Relaxed structures: R-3m SrSn2As2(0001) on Pm-3m Ti3AlN(111)

7 cells of SrSn2As2(0001) on 4 of Ti3AlN(111), with [5-4-10] along [10-1]; the film is strained by +3.9% and +3.9% in the plane and −3.9% along its normal. The learned potential PET-MAD placed the film on the substrate, for up to three pairs of terminations. DFT then relaxed up to 6 Å on each side of the interface, with the rest of the substrate held and the rest of the film rigid, and the same atoms of each slab alone.

The interface (20 Al, 28 As, 20 N, 28 Sn, 14 Sr and 60 Ti atoms), relaxed in r2SCAN+rVV10:
170
Lattice="11.6238 0 0 -5.8119 10.0665 0 0 0 40.32" pbc="T T F"
N 0.003 0.003 6.555
N 5.815 0.003 6.555
N -2.903 5.036 6.555
N 2.909 5.036 6.555
Ti 1.464 0.846 7.429
Ti 4.35 0.847 7.43
Ti 7.276 0.846 7.429
Ti 10.162 0.847 7.43
Ti 2.907 3.345 7.423
Ti 8.719 3.345 7.423
Ti -1.442 5.879 7.429
Ti 1.445 5.88 7.43
Ti 4.37 5.879 7.429
Ti 7.256 5.88 7.43
Ti 0.001 8.378 7.423
Ti 5.813 8.378 7.423
Al 0.004 3.359 7.533
Al 5.816 3.359 7.533
Al -2.902 8.392 7.533
Al 2.91 8.392 7.533
N 2.908 1.681 8.657
N 8.719 1.681 8.657
N 0.001 6.714 8.657
N 5.813 6.714 8.657
Al 0.003 0.004 9.881
Ti 2.911 0.003 9.865
Al 5.815 0.004 9.881
Ti 8.723 0.003 9.865
Ti -1.451 2.52 9.86
Ti 1.456 2.522 9.868
Ti 4.361 2.52 9.86
Ti 7.268 2.522 9.868
Al -2.903 5.037 9.881
Ti 0.005 5.036 9.865
Al 2.909 5.037 9.881
Ti 5.817 5.036 9.865
Ti -4.356 7.553 9.86
Ti -1.45 7.555 9.868
Ti 1.455 7.553 9.86
Ti 4.362 7.555 9.868
N 0.001 3.356 11.05
N 5.813 3.356 11.05
N -2.905 8.389 11.05
N 2.907 8.389 11.05
Ti 5.817 1.676 12.237
Al 8.706 1.659 12.208
Ti -1.502 4.212 12.15
Al 0.014 6.726 12.208
Ti 2.975 6.671 12.196
Al 5.834 6.702 12.217
Ti -1.443 9.249 12.216
Ti 4.434 9.168 12.207
Ti -0.073 1.701 12.27
Al 2.881 1.696 12.276
Ti 4.321 4.093 12.266
Ti 1.392 4.22 12.286
Ti 7.21 4.216 12.287
Ti -2.925 6.756 12.289
Ti 1.484 9.214 12.3
Ti -4.293 9.318 12.265
N 0.037 0.021 13.443
N 5.756 0.03 13.437
N -2.896 5.027 13.401
N 2.907 4.993 13.434
Ti 10.088 0.692 14.533
Ti 8.792 3.276 14.492
Ti -1.335 5.82 14.494
Ti 4.419 5.839 14.531
Ti 5.872 8.358 14.547
Ti 4.261 0.92 14.636
Ti 7.204 0.855 14.589
Al -0.007 3.347 14.575
Ti 1.542 5.997 14.553
Al -2.935 8.424 14.634
Ti -0.063 8.404 14.563
Al 2.902 8.382 14.632
Al 5.778 3.361 14.678
Ti 7.379 5.819 14.705
Ti 1.369 0.947 14.764
Ti 2.805 3.415 14.784
N 5.809 6.688 15.746
N 8.698 1.621 15.759
N 0.041 6.729 15.763
N 2.866 1.741 16.009
Ti -1.346 2.361 16.784
Ti 0.152 4.971 16.792
Ti -1.562 7.471 16.762
Al 5.798 0.004 16.913
Ti 7.254 2.597 16.893
Al -2.766 4.915 16.855
Al 2.938 5.088 16.927
Ti 4.323 7.578 16.909
Al 5.816 10.017 16.901
Ti 5.759 5.068 17.045
Ti 1.407 7.577 17.026
Ti 7.157 7.586 17
Ti -2.884 10.01 17.033
Ti 2.865 10.049 17.013
Ti 4.429 2.557 17.167
Ti 1.658 2.423 17.538
As 10.23 0.788 18.914
As 1.309 5.812 18.944
Sn -2.868 6.743 19.046
Sn -0.808 3.61 19.138
As 6.416 3.617 19.064
As 5.596 6.782 19.064
As 3.871 0.892 19.183
Sn 7.231 1.004 19.348
Sn -0.457 8.401 19.281
Sn 3.028 8.204 19.387
Sn 3.56 4.047 19.532
Sn -4.438 9.414 19.453
As 1.306 2.43 20.264
As -2.168 5.072 20.823
Sr 11.152 0.554 22.002
Sr 4.551 6.286 22.002
Sr 7.63 3.24 22.072
Sr 0.519 4.83 22.097
Sr 3.653 1.899 22.167
Sr -2.895 7.69 22.227
Sr 1.226 9.113 22.158
As 2.031 0 23.991
As 6.182 1.438 23.991
As -1.29 2.876 23.991
As 2.861 4.314 23.991
As 7.012 5.752 23.991
As -0.46 7.19 23.991
As 3.691 8.628 23.991
Sn 8.669 0.958 25.283
Sn 1.197 2.396 25.283
Sn 5.348 3.834 25.283
Sn -2.124 5.272 25.283
Sn 2.027 6.71 25.283
Sn 6.178 8.148 25.283
Sn -1.294 9.586 25.283
Sn 11.159 0.479 27.422
Sn 3.687 1.917 27.422
Sn 7.838 3.355 27.422
Sn 0.366 4.793 27.422
Sn 4.517 6.231 27.422
Sn -2.955 7.669 27.422
Sn 1.196 9.107 27.422
As 6.182 1.435 28.714
As -1.29 2.873 28.714
As 2.861 4.312 28.714
As 7.012 5.75 28.714
As -0.46 7.188 28.714
As 3.691 8.626 28.714
As -3.781 10.064 28.714
Sr 8.674 0.961 30.619
Sr 1.202 2.399 30.619
Sr 5.353 3.837 30.619
Sr -2.119 5.275 30.619
Sr 2.032 6.713 30.619
Sr 6.184 8.152 30.619
Sr -1.289 9.59 30.619
As 11.164 0.482 32.504
As 3.692 1.92 32.504
As 7.843 3.358 32.504
As 0.371 4.796 32.504
As 4.522 6.234 32.504
As -2.95 7.672 32.504
As 1.201 9.11 32.504
Sn 2.029 0 33.834
Sn 6.18 1.438 33.834
Sn -1.292 2.876 33.834
Sn 2.859 4.314 33.834
Sn 7.01 5.752 33.834
Sn -0.462 7.19 33.834
Sn 3.689 8.628 33.834

The strained slab of R-3m SrSn2As2(0001) alone (28 As, 28 Sn and 14 Sr atoms), relaxed in r2SCAN+rVV10:
70
Lattice="11.6238 0 0 -5.8119 10.0665 0 0 0 28" pbc="T T F"
Sn 6.228 1.43 6.461
Sn -1.245 2.868 6.461
Sn 2.906 4.306 6.46
Sn 7.058 5.744 6.46
Sn -0.415 7.182 6.46
Sn 3.737 8.62 6.46
Sn -3.736 10.058 6.461
As 8.72 0.952 7.81
As 1.247 2.39 7.81
As 5.399 3.829 7.81
As -2.074 5.267 7.81
As 2.078 6.705 7.81
As 6.229 8.143 7.81
As -1.244 9.581 7.81
Sr 11.209 0.474 9.715
Sr 3.736 1.912 9.715
Sr 7.888 3.35 9.715
Sr 0.415 4.788 9.715
Sr 4.566 6.226 9.715
Sr -2.906 7.665 9.715
Sr 1.245 9.103 9.715
As 6.225 1.434 11.639
As -1.247 2.872 11.639
As 2.904 4.31 11.639
As 7.055 5.748 11.639
As -0.417 7.186 11.639
As 3.734 8.624 11.639
As -3.738 10.062 11.639
Sn 8.713 0.954 12.931
Sn 1.24 2.392 12.931
Sn 5.391 3.83 12.931
Sn -2.081 5.268 12.931
Sn 2.07 6.706 12.931
Sn 6.222 8.144 12.931
Sn -1.251 9.582 12.931
Sn 11.203 0.474 15.07
Sn 3.73 1.913 15.07
Sn 7.882 3.351 15.07
Sn 0.409 4.789 15.07
Sn 4.561 6.227 15.07
Sn -2.912 7.665 15.07
Sn 1.239 9.103 15.07
As 6.225 1.431 16.362
As -1.247 2.869 16.362
As 2.904 4.307 16.362
As 7.056 5.745 16.362
As -0.417 7.184 16.362
As 3.734 8.622 16.362
As -3.738 10.06 16.362
Sr 8.717 0.957 18.267
Sr 1.245 2.395 18.267
Sr 5.396 3.833 18.267
Sr -2.076 5.271 18.267
Sr 2.075 6.709 18.267
Sr 6.227 8.147 18.267
Sr -1.246 9.585 18.267
As 11.208 0.477 20.152
As 3.735 1.916 20.152
As 7.886 3.354 20.152
As 0.414 4.792 20.152
As 4.565 6.23 20.152
As -2.907 7.668 20.152
As 1.244 9.106 20.152
Sn 6.223 1.433 21.482
Sn -1.249 2.871 21.482
Sn 2.902 4.309 21.482
Sn 7.053 5.747 21.482
Sn -0.419 7.186 21.482
Sn 3.732 8.624 21.482
Sn -3.74 10.062 21.482

The interface (20 Al, 28 As, 20 N, 28 Sn, 14 Sr and 60 Ti atoms), relaxed in r2SCAN+rVV10:
170
Lattice="11.6238 0 0 -5.8119 10.0665 0 0 0 40.32" pbc="T T F"
Al 2.914 1.683 6.735
Al 8.726 1.683 6.735
Al 0.008 6.716 6.735
Al 5.82 6.716 6.735
Ti 0.007 1.688 6.912
Ti 5.819 1.688 6.912
Ti -1.438 4.198 6.917
Ti 1.454 4.198 6.909
Ti 4.374 4.198 6.917
Ti 7.266 4.198 6.909
Ti -2.899 6.722 6.912
Ti 2.913 6.722 6.912
Ti -4.344 9.231 6.917
Ti -1.452 9.231 6.909
Ti 1.468 9.231 6.917
Ti 4.36 9.231 6.909
N 0.001 0.005 8.05
N 5.812 0.005 8.05
N -2.905 5.038 8.05
N 2.907 5.038 8.05
Ti 1.453 0.842 9.222
Ti 4.362 0.842 9.226
Ti 7.264 0.842 9.222
Ti 10.174 0.842 9.226
Al 0.005 3.36 9.213
Ti 2.91 3.359 9.223
Al 5.817 3.36 9.213
Ti 8.722 3.359 9.223
Ti -1.453 5.876 9.222
Ti 1.456 5.875 9.226
Ti 4.359 5.876 9.222
Ti 7.268 5.875 9.226
Al -2.901 8.394 9.213
Ti 0.004 8.392 9.223
Al 2.911 8.394 9.213
Ti 5.816 8.392 9.223
N 2.907 1.678 10.393
N 8.719 1.678 10.393
N 0.001 6.712 10.393
N 5.813 6.712 10.393
Al 0 0 11.573
Ti 2.906 0 11.573
Al 5.812 0 11.573
Ti 8.718 0 11.573
Ti -1.453 2.517 11.573
Ti 1.453 2.517 11.573
Ti 4.359 2.517 11.573
Ti 7.265 2.517 11.573
Al -2.906 5.033 11.573
Ti 0 5.033 11.573
Al 2.906 5.033 11.573
Ti 5.812 5.033 11.573
Ti -4.359 7.55 11.573
Ti -1.453 7.55 11.573
Ti 1.453 7.55 11.573
Ti 4.359 7.55 11.573
N -0.002 3.37 12.766
N 5.812 3.356 12.779
N -2.885 8.384 12.771
N 2.903 8.381 12.768
Al 2.899 1.687 13.848
Ti 1.401 9.329 13.84
Ti 0.152 1.654 13.878
Al 8.722 1.691 13.868
Ti 1.446 4.28 13.937
Ti 4.329 4.291 13.884
Ti -2.861 6.614 13.883
Al -0.007 6.729 13.94
Al 5.795 6.701 13.939
Ti 4.348 9.317 13.922
Ti 5.666 1.696 13.973
Ti 7.295 4.154 13.99
Ti -4.371 9.086 13.973
Ti -1.423 4.089 14.065
Ti 2.843 6.815 14.101
Ti -1.49 9.175 14.056
N 0.095 0.01 15.141
N 5.77 0.018 15.2
N -2.845 5.048 15.217
N 2.851 5.079 15.221
Ti 10.268 0.999 16.142
Ti 3.023 3.243 16.141
Ti 7.309 0.919 16.18
Al 5.836 3.376 16.25
Al -2.859 8.308 16.249
Al 2.938 8.514 16.205
Ti 1.62 0.708 16.324
Al 0.158 3.364 16.275
Ti 7.288 5.973 16.29
Ti 0.312 8.337 16.254
Ti 4.389 5.761 16.366
Ti 5.708 8.463 16.404
Ti -1.383 5.87 16.468
Ti 8.691 3.509 16.564
Ti 1.658 5.724 16.823
Ti 4.578 0.504 16.871
N 8.778 1.701 17.084
N 3.16 1.654 17.159
N 5.8 6.731 17.178
N 0.075 6.83 17.37
As -1.23 4.08 18.516
Sn -0.421 1.53 18.661
Sn 3.314 3.908 18.796
Sn 6.639 1.397 18.86
Sn 4 8.445 18.886
Sn -3.731 9.602 18.887
Sn 8.006 5.473 18.985
Sn -0.664 6.705 19.379
As -1.082 9.501 19.485
As 2.371 6.324 19.655
As 5.653 3.577 20.086
As 8.839 0.674 20.22
As 1.631 2.042 20.195
As 6.312 7.963 20.238
Sr 0.658 4.534 21.789
Sr 1.376 8.718 21.8
Sr 4.03 1.597 21.912
Sr 8.064 3.111 21.914
Sr 4.735 5.936 21.863
Sr -2.787 7.446 21.896
Sr 11.384 0.248 22.044
As 6.409 1.169 23.8
As -1.064 2.607 23.8
As 3.088 4.045 23.8
As 7.239 5.483 23.8
As -0.233 6.921 23.8
As 3.918 8.359 23.8
As -3.554 9.797 23.8
Sn 8.896 0.689 25.092
Sn 1.424 2.127 25.092
Sn 5.575 3.565 25.092
Sn -1.897 5.003 25.092
Sn 2.254 6.441 25.092
Sn 6.405 7.879 25.092
Sn -1.067 9.318 25.092
Sn 11.386 0.21 27.232
Sn 3.914 1.648 27.232
Sn 8.065 3.086 27.232
Sn 0.593 4.524 27.232
Sn 4.744 5.962 27.232
Sn -2.728 7.4 27.232
Sn 1.423 8.838 27.232
As 6.409 1.166 28.523
As -1.063 2.604 28.523
As 3.088 4.043 28.523
As 7.239 5.481 28.523
As -0.233 6.919 28.523
As 3.918 8.357 28.523
As -3.554 9.795 28.523
Sr 8.901 0.692 30.429
Sr 1.429 2.13 30.429
Sr 5.58 3.568 30.429
Sr -1.892 5.006 30.429
Sr 2.259 6.445 30.429
Sr 6.41 7.883 30.429
Sr -1.062 9.321 30.429
As 11.391 0.213 32.314
As 3.919 1.651 32.314
As 8.07 3.089 32.314
As 0.598 4.527 32.314
As 4.749 5.965 32.314
As -2.723 7.403 32.314
As 1.428 8.841 32.314
Sn 6.407 1.169 33.643
Sn -1.066 2.607 33.643
Sn 3.086 4.045 33.643
Sn 7.237 5.483 33.643
Sn -0.235 6.921 33.643
Sn 3.916 8.359 33.643
Sn -3.556 9.797 33.643
